Relaxed surfaces of HfTa3C4 (Pm-3m)

Miller indices refer to the conventional cell with roughly a = 4.5 Å. A slab's termination, or an adsorbate's site, needn't be the most stable one. Unless it was free, the lattice is the bulk crystal's, which may come from another functional.

A (100) slab (12 C, 3 Hf and 9 Ta atoms), relaxed in r2SCAN with the first 8 atoms held:
24
Lattice="4.5003 0 0 0 4.5003 0 0 0 26.2507" pbc="T T F"
Hf 0 0 12
C 2.25 0 12
C 0 2.25 12
Ta 2.25 2.25 12
C 0 0 14.25
Ta 2.25 0 14.25
Ta 0 2.25 14.25
C 2.25 2.25 14.25
Hf 0 0 7.523
C 2.25 0 7.489
C 0 2.25 7.489
Ta 2.25 2.25 7.68
C 0 0 9.717
Ta 2.25 0 9.784
Ta 0 2.25 9.784
C 2.25 2.25 9.757
Hf 0 0 16.458
C 2.25 0 16.517
C 0 2.25 16.517
Ta 2.25 2.25 16.474
Ta 2.25 0 18.601
Ta 0 2.25 18.601
C 0 0 18.792
C 2.25 2.25 18.79
